Relaxed surfaces of MnV2O6 (C2/m)

Miller indices refer to the conventional cell with roughly a = 9.3 Å, b = 3.5 Å, c = 6.8 Å, beta = 112.7°. A slab's termination, or an adsorbate's site, needn't be the most stable one. Unless it was free, the lattice is the bulk crystal's, which may come from another functional.

A (10-1) slab with OH added as an adsorbate (1 H, 6 Mn, 37 O and 12 V atoms, net moment 29 μB), relaxed in r2SCAN+U with the first 18 atoms held:
56
Lattice="7.0105 0 0 0 9.1448 0 0 0 23.174" pbc="T T F"
O 0.008 7.35 6.14
O 3.516 7.352 6.143
O 1.762 0.246 6.23
O 5.269 0.247 6.231
V 3.456 0.311 6.791
V 6.962 0.311 6.793
O 3.503 4.687 6.78
O 7.008 4.685 6.781
O 0.014 2.057 6.992
O 3.517 2.058 6.988
Mn 1.761 3.304 7.187
Mn 5.267 3.302 7.185
V 0 6.274 7.376
V 3.505 6.274 7.377
O 1.75 6.439 7.962
O 5.257 6.438 7.963
O 3.463 8.871 8.329
O 6.971 8.868 8.329
O 1.816 3.729 9.133
O 5.308 3.837 9.18
O 6.99 6.077 9.428
O 3.502 6.02 9.467
O 5.242 1.322 10.045
V 1.73 6.203 9.975
V 5.241 6.236 10.009
O 1.955 1.264 10.162
Mn 3.542 0.038 10.266
Mn 0.03 0.061 10.517
O 1.717 7.788 10.511
O 5.169 7.872 10.468
V 1.848 2.933 10.604
V 5.324 2.915 10.59
O 0.083 2.929 11.039
O 3.579 3.166 11.118
O 1.651 5.138 11.272
O 5.357 5.375 11.427
O 3.659 0.359 12.059
O 0.061 0.388 12.639
O 5.34 2.654 12.643
O 1.845 2.699 12.726
O 3.043 6.908 12.652
V 0.07 2.722 13.32
V 3.621 2.877 13.3
Mn 1.773 5.471 13.316
V 3.501 8.328 13.356
Mn 5.418 5.821 13.494
O 0.325 6.937 13.593
O 0.021 4.41 13.682
O 3.639 4.532 13.821
V 0.366 8.572 14.042
O 4.949 7.847 14.061
O 2.104 8.722 14.375
O 3.692 1.939 14.577
O 0.067 2.044 14.764
O 6.776 8.745 15.687
H 6.556 0.509 15.939

A (10-1) slab with OH added as an adsorbate (1 H, 6 Mn, 37 O and 12 V atoms, net moment 29 μB), relaxed in r2SCAN+U with the first 18 atoms held:
56
Lattice="7.0105 0 0 0 9.1448 0 0 0 23.174" pbc="T T F"
O 0.008 7.35 6.14
O 3.516 7.352 6.143
O 1.762 0.246 6.23
O 5.269 0.247 6.231
V 3.456 0.311 6.791
V 6.962 0.311 6.793
O 3.503 4.687 6.78
O 7.008 4.685 6.781
O 0.014 2.057 6.992
O 3.517 2.058 6.988
Mn 1.761 3.304 7.187
Mn 5.267 3.302 7.185
V 0 6.274 7.376
V 3.505 6.274 7.377
O 1.75 6.439 7.962
O 5.257 6.438 7.963
O 3.463 8.871 8.329
O 6.971 8.868 8.329
O 1.822 3.72 9.154
O 5.248 3.8 9.198
O 6.997 5.996 9.43
O 3.504 6.099 9.482
V 1.725 6.224 9.971
V 5.264 6.242 10.017
O 5.319 1.355 10.21
Mn 3.544 0.091 10.343
O 1.77 1.306 10.264
Mn 0.01 0.079 10.474
O 1.625 7.786 10.528
O 5.329 7.828 10.545
V 1.789 2.964 10.642
V 5.301 2.985 10.66
O 0.044 3.094 11.144
O 3.54 3.11 11.205
O 1.693 5.16 11.3
O 5.3 5.329 11.433
O 3.746 0.389 12.346
O 2.862 6.995 12.704
O 0.023 0.503 12.82
O 1.799 2.614 12.825
O 5.324 2.832 12.808
Mn 1.711 5.651 13.262
V 0.064 2.79 13.405
V 3.542 2.944 13.376
Mn 5.425 5.816 13.453
V 3.478 8.359 13.504
O 0.33 6.984 13.602
O 0.214 4.545 13.68
O 3.396 4.648 13.778
V 0.373 8.638 14.128
O 4.888 7.713 14.165
O 2.072 8.812 14.534
O 3.66 2.136 14.732
O 7 2.268 14.905
O 6.656 8.94 15.685
H 6.536 0.747 15.86

A (10-1) slab with O added as an adsorbate (6 Mn, 37 O and 12 V atoms, net moment 28 μB), relaxed in r2SCAN+U with the first 18 atoms held:
55
Lattice="7.0105 0 0 0 9.1448 0 0 0 23.174" pbc="T T F"
O 0.008 7.35 6.14
O 3.516 7.352 6.143
O 1.762 0.246 6.23
O 5.269 0.247 6.231
V 3.456 0.311 6.791
V 6.962 0.311 6.793
O 3.503 4.687 6.78
O 7.008 4.685 6.781
O 0.014 2.057 6.992
O 3.517 2.058 6.988
Mn 1.761 3.304 7.187
Mn 5.267 3.302 7.185
V 0 6.274 7.376
V 3.505 6.274 7.377
O 1.75 6.439 7.962
O 5.257 6.438 7.963
O 3.463 8.871 8.329
O 6.971 8.868 8.329
O 1.766 3.718 9.244
O 5.259 3.711 9.167
O 7.008 5.862 9.413
O 3.497 6.133 9.478
V 1.707 6.208 9.97
V 5.287 6.23 9.986
Mn 3.543 0.136 10.31
O 1.77 1.321 10.405
O 5.245 1.353 10.393
O 1.494 7.757 10.395
Mn 6.996 0.169 10.505
O 5.487 7.781 10.513
V 5.256 3.057 10.693
V 1.781 2.998 10.76
O 3.531 3.136 11.184
O 6.999 3.115 11.264
O 5.259 5.223 11.347
O 1.757 5.237 11.447
O 3.381 8.218 11.999
O 6.825 0.748 12.795
O 0.476 7.073 12.837
O 1.812 2.622 13.004
O 5.217 3.026 13.273
Mn 1.713 5.692 13.268
Mn 5.307 5.318 13.411
V 0.066 2.59 13.53
O 3.258 4.719 13.579
V 3.563 8.306 13.627
O 0.268 4.619 13.699
V 6.753 8.357 13.717
V 3.464 2.798 13.885
O 5.137 7.507 13.948
O 3.578 0.841 13.975
O 2.521 7.106 14.266
O 0.115 2.257 15.052
O 0.388 8.541 15.14
O 3.372 2.942 15.435

A (10-1) slab with O added as an adsorbate (6 Mn, 37 O and 12 V atoms, net moment 30 μB), relaxed in r2SCAN+U with the first 18 atoms held:
55
Lattice="7.0105 0 0 0 9.1448 0 0 0 23.174" pbc="T T F"
O 0.008 7.35 6.14
O 3.516 7.352 6.143
O 1.762 0.246 6.23
O 5.269 0.247 6.231
V 3.456 0.311 6.791
V 6.962 0.311 6.793
O 3.503 4.687 6.78
O 7.008 4.685 6.781
O 0.014 2.057 6.992
O 3.517 2.058 6.988
Mn 1.761 3.304 7.187
Mn 5.267 3.302 7.185
V 0 6.274 7.376
V 3.505 6.274 7.377
O 1.75 6.439 7.962
O 5.257 6.438 7.963
O 3.463 8.871 8.329
O 6.971 8.868 8.329
O 1.714 3.816 9.223
O 5.284 3.814 9.223
O 3.502 6.007 9.473
O 7.008 6.053 9.483
V 1.752 6.202 10.03
V 5.25 6.202 10.03
O 1.727 1.34 10.15
O 5.272 1.338 10.152
Mn 3.499 0.007 10.332
Mn 7.003 9.129 10.316
O 1.776 7.807 10.515
O 5.224 7.807 10.516
V 1.738 2.933 10.661
V 5.257 2.933 10.662
O 3.496 3.118 11.183
O 7.001 3.148 11.276
O 1.747 5.341 11.473
O 5.252 5.338 11.473
O 0.031 0.19 12.301
O 3.533 0.333 12.335
O 1.757 2.66 12.697
O 5.233 2.661 12.701
V 3.491 2.88 13.291
V 6.999 2.907 13.355
Mn 1.83 5.978 13.453
Mn 5.137 5.965 13.455
O 6.98 7.023 13.642
O 3.485 7.159 13.661
V 0.033 8.765 13.838
O 3.494 4.471 13.853
V 3.542 8.931 13.881
O 0.708 4.376 14.283
O 6.283 4.373 14.286
O 6.996 1.726 14.444
O 1.718 8.871 14.42
O 5.255 8.889 14.416
O 3.482 1.78 14.538

A (10-1) slab with O2H added as an adsorbate (1 H, 6 Mn, 38 O and 12 V atoms, net moment 31 μB), relaxed in r2SCAN+U with the first 18 atoms held:
57
Lattice="7.0105 0 0 0 9.1448 0 0 0 23.174" pbc="T T F"
O 0.008 7.35 6.14
O 3.516 7.352 6.143
O 1.762 0.246 6.23
O 5.269 0.247 6.231
V 3.456 0.311 6.791
V 6.962 0.311 6.793
O 3.503 4.687 6.78
O 7.008 4.685 6.781
O 0.014 2.057 6.992
O 3.517 2.058 6.988
Mn 1.761 3.304 7.187
Mn 5.267 3.302 7.185
V 0 6.274 7.376
V 3.505 6.274 7.377
O 1.75 6.439 7.962
O 5.257 6.438 7.963
O 3.463 8.871 8.329
O 6.971 8.868 8.329
O 1.744 3.813 9.191
O 5.256 3.812 9.19
O 3.501 6.045 9.473
O 7.007 6.041 9.469
V 1.746 6.216 10.02
V 5.255 6.216 10.019
O 1.727 1.342 10.145
O 5.264 1.342 10.146
Mn 3.497 0.015 10.324
Mn 7.002 0.013 10.386
O 1.737 7.807 10.539
O 5.256 7.808 10.539
V 1.745 2.947 10.629
V 5.25 2.947 10.629
O 3.497 3.112 11.172
O 7.002 3.12 11.192
O 1.74 5.304 11.435
O 5.261 5.303 11.434
O 3.497 0.365 12.295
O 7.004 0.292 12.426
O 1.737 2.698 12.713
O 5.257 2.698 12.712
V 3.495 2.859 13.292
V 7.001 2.857 13.284
Mn 1.764 5.822 13.436
Mn 5.235 5.819 13.436
O 3.503 7.059 13.489
O 7.006 7.053 13.69
O 7.001 4.448 13.839
V 3.497 8.787 13.785
O 3.497 4.464 13.867
V 6.999 8.772 13.954
O 1.815 8.864 14.38
O 5.191 8.866 14.383
O 3.498 1.833 14.55
O 7.002 1.83 14.596
H 0.002 1.392 16.068
O 0.002 8.707 16.187
O 0.009 0.709 16.825

A (10-1) slab with O2H added as an adsorbate (1 H, 6 Mn, 38 O and 12 V atoms, net moment 29 μB), relaxed in r2SCAN+U with the first 18 atoms held:
57
Lattice="7.0105 0 0 0 9.1448 0 0 0 23.174" pbc="T T F"
O 0.008 7.35 6.14
O 3.516 7.352 6.143
O 1.762 0.246 6.23
O 5.269 0.247 6.231
V 3.456 0.311 6.791
V 6.962 0.311 6.793
O 3.503 4.687 6.78
O 7.008 4.685 6.781
O 0.014 2.057 6.992
O 3.517 2.058 6.988
Mn 1.761 3.304 7.187
Mn 5.267 3.302 7.185
V 0 6.274 7.376
V 3.505 6.274 7.377
O 1.75 6.439 7.962
O 5.257 6.438 7.963
O 3.463 8.871 8.329
O 6.971 8.868 8.329
O 1.747 3.812 9.198
O 5.252 3.814 9.197
O 3.501 6.045 9.475
O 7.007 6.038 9.472
V 1.746 6.216 10.025
V 5.255 6.215 10.023
O 5.26 1.342 10.147
O 1.734 1.339 10.152
Mn 3.498 0.013 10.323
Mn 7.003 0.013 10.365
O 1.738 7.811 10.533
O 5.258 7.81 10.529
V 1.743 2.944 10.637
V 5.251 2.945 10.636
O 3.496 3.114 11.185
O 7.001 3.115 11.192
O 1.741 5.319 11.448
O 5.257 5.318 11.447
O 3.533 0.328 12.304
O 0.001 0.282 12.398
O 1.74 2.71 12.714
O 5.251 2.71 12.715
V 3.494 2.871 13.296
V 6.998 2.863 13.302
Mn 1.74 5.825 13.458
Mn 5.241 5.826 13.451
O 3.49 7.072 13.577
O 6.996 7.085 13.699
V 3.53 8.813 13.816
O 3.495 4.466 13.892
O 7 4.462 13.882
V 0.032 8.817 13.936
O 1.787 8.891 14.398
O 5.195 8.895 14.419
O 3.487 1.817 14.54
O 6.997 1.809 14.559
O 6.946 8.623 16.277
O 0.345 7.419 16.663
H 0.303 7.456 17.636

A (10-1) slab with O2H added as an adsorbate (1 H, 6 Mn, 38 O and 12 V atoms, net moment 29 μB), relaxed in r2SCAN+U with the first 18 atoms held:
57
Lattice="7.0105 0 0 0 9.1448 0 0 0 23.174" pbc="T T F"
O 0.008 7.35 6.14
O 3.516 7.352 6.143
O 1.762 0.246 6.23
O 5.269 0.247 6.231
V 3.456 0.311 6.791
V 6.962 0.311 6.793
O 3.503 4.687 6.78
O 7.008 4.685 6.781
O 0.014 2.057 6.992
O 3.517 2.058 6.988
Mn 1.761 3.304 7.187
Mn 5.267 3.302 7.185
V 0 6.274 7.376
V 3.505 6.274 7.377
O 1.75 6.439 7.962
O 5.257 6.438 7.963
O 3.463 8.871 8.329
O 6.971 8.868 8.329
O 1.747 3.811 9.191
O 5.25 3.813 9.191
O 3.501 6.05 9.473
O 7.007 6.038 9.469
V 1.745 6.217 10.021
V 5.255 6.217 10.02
O 1.728 1.342 10.147
O 5.264 1.343 10.143
Mn 3.497 0.015 10.321
Mn 7.001 0.016 10.387
O 1.734 7.809 10.539
O 5.26 7.809 10.537
V 1.742 2.947 10.63
V 5.249 2.947 10.629
O 3.495 3.111 11.178
O 7 3.12 11.188
O 1.74 5.306 11.436
O 5.258 5.308 11.437
O 3.521 0.357 12.292
O 0.005 0.303 12.429
O 1.733 2.697 12.714
O 5.255 2.697 12.712
V 3.493 2.856 13.29
V 6.997 2.855 13.285
Mn 1.757 5.817 13.44
Mn 5.227 5.825 13.44
O 3.486 7.06 13.509
O 7.001 7.057 13.688
O 6.999 4.447 13.839
V 3.53 8.795 13.788
O 3.496 4.457 13.871
V 0.043 8.776 13.954
O 1.797 8.87 14.386
O 5.176 8.872 14.38
O 3.488 1.819 14.542
O 6.99 1.835 14.6
H 6.901 1.394 16.067
O 6.971 8.708 16.186
O 6.891 0.706 16.824

A (10-1) slab with OH added as an adsorbate (1 H, 6 Mn, 37 O and 12 V atoms, net moment 29 μB), relaxed in r2SCAN+U with the first 18 atoms held:
56
Lattice="7.0105 0 0 0 9.1448 0 0 0 23.174" pbc="T T F"
O 0.008 7.35 6.14
O 3.516 7.352 6.143
O 1.762 0.246 6.23
O 5.269 0.247 6.231
V 3.456 0.311 6.791
V 6.962 0.311 6.793
O 3.503 4.687 6.78
O 7.008 4.685 6.781
O 0.014 2.057 6.992
O 3.517 2.058 6.988
Mn 1.761 3.304 7.187
Mn 5.267 3.302 7.185
V 0 6.274 7.376
V 3.505 6.274 7.377
O 1.75 6.439 7.962
O 5.257 6.438 7.963
O 3.463 8.871 8.329
O 6.971 8.868 8.329
O 1.752 3.828 9.179
O 5.239 3.854 9.22
O 3.512 6.042 9.493
O 6.996 6.034 9.495
V 1.747 6.205 10.021
O 1.741 1.34 10.107
O 5.249 1.33 10.073
V 5.253 6.22 10.077
Mn 0.005 0.005 10.325
Mn 3.483 0.005 10.32
O 1.745 7.801 10.539
O 5.255 7.836 10.492
V 1.739 2.942 10.607
V 5.246 2.91 10.611
O 6.993 3.113 11.139
O 3.495 3.095 11.157
O 1.75 5.287 11.425
O 5.248 5.453 11.59
O 3.541 0.332 12.307
O 0.033 0.36 12.312
O 1.726 2.682 12.667
O 5.248 2.684 12.665
V 3.481 2.833 13.248
V 6.99 2.852 13.253
Mn 1.791 5.826 13.414
O 0.052 7.097 13.467
O 3.559 7.074 13.5
Mn 5.276 5.798 13.58
O 3.453 4.435 13.794
O 6.965 4.48 13.798
V 0.053 8.796 13.804
V 3.566 8.802 13.813
O 1.78 8.853 14.373
O 5.285 8.883 14.358
O 3.498 1.789 14.507
O 7.009 1.831 14.519
O 5.267 5.975 15.366
H 5.871 5.327 15.752

A (10-1) slab with O added as an adsorbate (6 Mn, 37 O and 12 V atoms, net moment 30 μB), relaxed in r2SCAN+U with the first 18 atoms held:
55
Lattice="7.0105 0 0 0 9.1448 0 0 0 23.174" pbc="T T F"
O 0.008 7.35 6.14
O 3.516 7.352 6.143
O 1.762 0.246 6.23
O 5.269 0.247 6.231
V 3.456 0.311 6.791
V 6.962 0.311 6.793
O 3.503 4.687 6.78
O 7.008 4.685 6.781
O 0.014 2.057 6.992
O 3.517 2.058 6.988
Mn 1.761 3.304 7.187
Mn 5.267 3.302 7.185
V 0 6.274 7.376
V 3.505 6.274 7.377
O 1.75 6.439 7.962
O 5.257 6.438 7.963
O 3.463 8.871 8.329
O 6.971 8.868 8.329
O 1.779 3.849 9.224
O 5.237 3.829 9.188
O 0.005 6.02 9.495
O 3.492 6.049 9.49
V 5.252 6.202 10.028
O 1.746 1.332 10.086
O 5.252 1.34 10.109
V 1.745 6.218 10.066
Mn 6.991 0.006 10.328
Mn 3.512 9.143 10.312
O 1.732 7.833 10.488
O 5.259 7.803 10.528
V 1.752 2.913 10.62
V 5.261 2.939 10.615
O 0.005 3.128 11.138
O 3.505 3.088 11.184
O 5.232 5.306 11.446
O 1.756 5.441 11.572
O 3.482 0.248 12.307
O 6.988 0.377 12.31
O 1.749 2.688 12.672
O 5.281 2.675 12.668
V 3.524 2.816 13.254
V 0.014 2.875 13.265
Mn 1.671 5.834 13.543
Mn 5.152 5.841 13.453
O 6.853 7.123 13.46
O 3.305 7.026 13.606
O 0.071 4.513 13.788
V 3.449 8.818 13.845
V 6.966 8.811 13.804
O 3.606 4.373 13.855
O 5.125 8.824 14.387
O 1.62 8.881 14.377
O 3.456 1.707 14.478
O 6.956 1.851 14.527
O 1.69 5.984 15.345

A (10-1) slab with O added as an adsorbate (6 Mn, 37 O and 12 V atoms, net moment 28 μB), relaxed in r2SCAN+U with the first 18 atoms held:
55
Lattice="7.0105 0 0 0 9.1448 0 0 0 23.174" pbc="T T F"
O 0.008 7.35 6.14
O 3.516 7.352 6.143
O 1.762 0.246 6.23
O 5.269 0.247 6.231
V 3.456 0.311 6.791
V 6.962 0.311 6.793
O 3.503 4.687 6.78
O 7.008 4.685 6.781
O 0.014 2.057 6.992
O 3.517 2.058 6.988
Mn 1.761 3.304 7.187
Mn 5.267 3.302 7.185
V 0 6.274 7.376
V 3.505 6.274 7.377
O 1.75 6.439 7.962
O 5.257 6.438 7.963
O 3.463 8.871 8.329
O 6.971 8.868 8.329
O 5.249 3.829 9.183
O 1.751 3.858 9.228
O 0.009 6.033 9.499
O 3.491 6.04 9.497
V 5.254 6.204 10.027
O 1.747 1.333 10.075
O 5.252 1.338 10.102
V 1.748 6.219 10.081
Mn 3.512 9.141 10.316
Mn 6.992 9.143 10.319
O 1.745 7.839 10.485
O 5.254 7.804 10.534
V 1.745 2.91 10.617
V 5.251 2.936 10.608
O 3.495 3.106 11.158
O 7.004 3.112 11.152
O 5.248 5.301 11.438
O 1.745 5.471 11.602
O 0.037 0.342 12.3
O 3.528 0.318 12.3
O 1.743 2.7 12.665
O 5.253 2.668 12.658
V 3.502 2.847 13.249
V 6.996 2.855 13.249
Mn 5.226 5.834 13.438
O 6.976 7.097 13.52
Mn 1.718 5.857 13.596
O 3.443 7.081 13.557
O 3.543 4.44 13.807
O 6.979 4.462 13.8
V 0.044 8.832 13.813
V 3.536 8.832 13.822
O 1.714 8.894 14.372
O 5.217 8.854 14.371
O 3.485 1.775 14.494
O 6.973 1.791 14.496
O 1.701 5.967 15.307

A (10-1) slab with O2H added as an adsorbate (1 H, 6 Mn, 38 O and 12 V atoms, net moment 29 μB), relaxed in r2SCAN+U with the first 18 atoms held:
57
Lattice="7.0105 0 0 0 9.1448 0 0 0 23.174" pbc="T T F"
O 0.008 7.35 6.14
O 3.516 7.352 6.143
O 1.762 0.246 6.23
O 5.269 0.247 6.231
V 3.456 0.311 6.791
V 6.962 0.311 6.793
O 3.503 4.687 6.78
O 7.008 4.685 6.781
O 0.014 2.057 6.992
O 3.517 2.058 6.988
Mn 1.761 3.304 7.187
Mn 5.267 3.302 7.185
V 0 6.274 7.376
V 3.505 6.274 7.377
O 1.75 6.439 7.962
O 5.257 6.438 7.963
O 3.463 8.871 8.329
O 6.971 8.868 8.329
O 1.751 3.849 9.22
O 5.249 3.813 9.185
O 0.002 6.036 9.491
O 3.495 6.042 9.489
V 5.254 6.208 10.026
O 1.745 1.34 10.098
O 5.25 1.333 10.128
V 1.747 6.213 10.066
Mn 6.998 0 10.327
Mn 3.505 9.143 10.321
O 1.743 7.83 10.501
O 5.253 7.805 10.545
V 1.744 2.925 10.625
V 5.25 2.937 10.618
O 3.497 3.107 11.17
O 7.002 3.11 11.164
O 5.247 5.294 11.433
O 1.749 5.414 11.551
O 3.481 0.33 12.316
O 0.054 0.354 12.322
O 1.744 2.715 12.683
O 5.249 2.668 12.685
V 3.5 2.85 13.268
V 6.996 2.856 13.269
Mn 5.237 5.815 13.438
O 3.483 7.093 13.541
O 6.948 7.117 13.507
Mn 1.753 5.797 13.586
O 3.536 4.451 13.836
O 6.977 4.465 13.819
V 0.013 8.818 13.822
V 3.523 8.821 13.825
O 5.226 8.889 14.377
O 3.469 1.785 14.514
O 6.997 1.807 14.524
O 1.719 8.84 14.464
O 1.565 5.919 15.506
H 2.003 7.641 15.988
O 2.39 6.759 16.191

A (10-1) slab with O2H added as an adsorbate (1 H, 6 Mn, 38 O and 12 V atoms, net moment 29 μB), relaxed in r2SCAN+U with the first 18 atoms held:
57
Lattice="7.0105 0 0 0 9.1448 0 0 0 23.174" pbc="T T F"
O 0.008 7.35 6.14
O 3.516 7.352 6.143
O 1.762 0.246 6.23
O 5.269 0.247 6.231
V 3.456 0.311 6.791
V 6.962 0.311 6.793
O 3.503 4.687 6.78
O 7.008 4.685 6.781
O 0.014 2.057 6.992
O 3.517 2.058 6.988
Mn 1.761 3.304 7.187
Mn 5.267 3.302 7.185
V 0 6.274 7.376
V 3.505 6.274 7.377
O 1.75 6.439 7.962
O 5.257 6.438 7.963
O 3.463 8.871 8.329
O 6.971 8.868 8.329
O 1.747 3.847 9.22
O 5.255 3.818 9.183
O 0.003 6.039 9.489
O 3.494 6.039 9.488
V 5.253 6.207 10.023
O 1.747 1.34 10.102
O 5.251 1.336 10.116
V 1.747 6.217 10.065
Mn 3.506 0.001 10.328
Mn 6.997 0.001 10.326
O 1.744 7.832 10.5
O 5.251 7.802 10.542
V 1.747 2.925 10.626
V 5.251 2.937 10.613
O 3.499 3.112 11.164
O 7.004 3.105 11.167
O 5.25 5.291 11.43
O 1.742 5.419 11.552
O 0.032 0.33 12.321
O 3.506 0.344 12.319
O 1.748 2.723 12.688
O 5.25 2.651 12.676
V 3.511 2.841 13.268
V 6.995 2.85 13.26
Mn 5.239 5.831 13.426
O 3.49 7.089 13.511
Mn 1.69 5.825 13.573
O 6.974 7.096 13.554
O 6.951 4.457 13.806
V 0.026 8.825 13.835
V 3.526 8.803 13.82
O 3.566 4.434 13.869
O 1.732 8.866 14.395
O 5.227 8.877 14.389
O 3.478 1.803 14.528
O 6.996 1.796 14.515
O 1.806 5.945 15.487
H 2.708 4.361 15.83
O 1.81 4.691 16.035

A (10-1) slab (6 Mn, 36 O and 12 V atoms, net moment 30 μB), relaxed in r2SCAN+U with the first 18 atoms held:
54
Lattice="7.0105 0 0 0 9.1448 0 0 0 23.174" pbc="T T F"
O 0.008 7.35 6.14
O 3.516 7.352 6.143
O 1.762 0.246 6.23
O 5.269 0.247 6.231
V 3.456 0.311 6.791
V 6.962 0.311 6.793
O 3.503 4.687 6.78
O 7.008 4.685 6.781
O 0.014 2.057 6.992
O 3.517 2.058 6.988
Mn 1.761 3.304 7.187
Mn 5.267 3.302 7.185
V 0 6.274 7.376
V 3.505 6.274 7.377
O 1.75 6.439 7.962
O 5.257 6.438 7.963
O 3.463 8.871 8.329
O 6.971 8.868 8.329
O 1.745 3.817 9.205
O 5.25 3.815 9.203
O 3.501 6.037 9.478
O 7.007 6.036 9.479
V 1.748 6.211 10.031
V 5.253 6.211 10.031
O 1.744 1.339 10.146
O 5.25 1.338 10.148
Mn 3.498 0.003 10.336
Mn 7.003 0.003 10.336
O 1.746 7.812 10.523
O 5.252 7.812 10.523
V 1.742 2.94 10.639
V 5.247 2.94 10.638
O 3.494 3.114 11.191
O 6.999 3.115 11.191
O 1.746 5.335 11.466
O 5.249 5.334 11.465
O 0.029 0.281 12.342
O 3.534 0.279 12.342
O 1.739 2.713 12.708
O 5.244 2.713 12.707
V 3.49 2.878 13.293
V 6.995 2.878 13.293
Mn 1.727 5.847 13.484
Mn 5.232 5.847 13.484
O 3.474 7.093 13.681
O 6.979 7.093 13.681
O 3.493 4.466 13.889
O 6.998 4.466 13.889
V 0.038 8.839 13.879
V 3.543 8.839 13.88
O 1.725 8.904 14.444
O 5.23 8.904 14.441
O 3.479 1.801 14.528
O 6.983 1.801 14.528
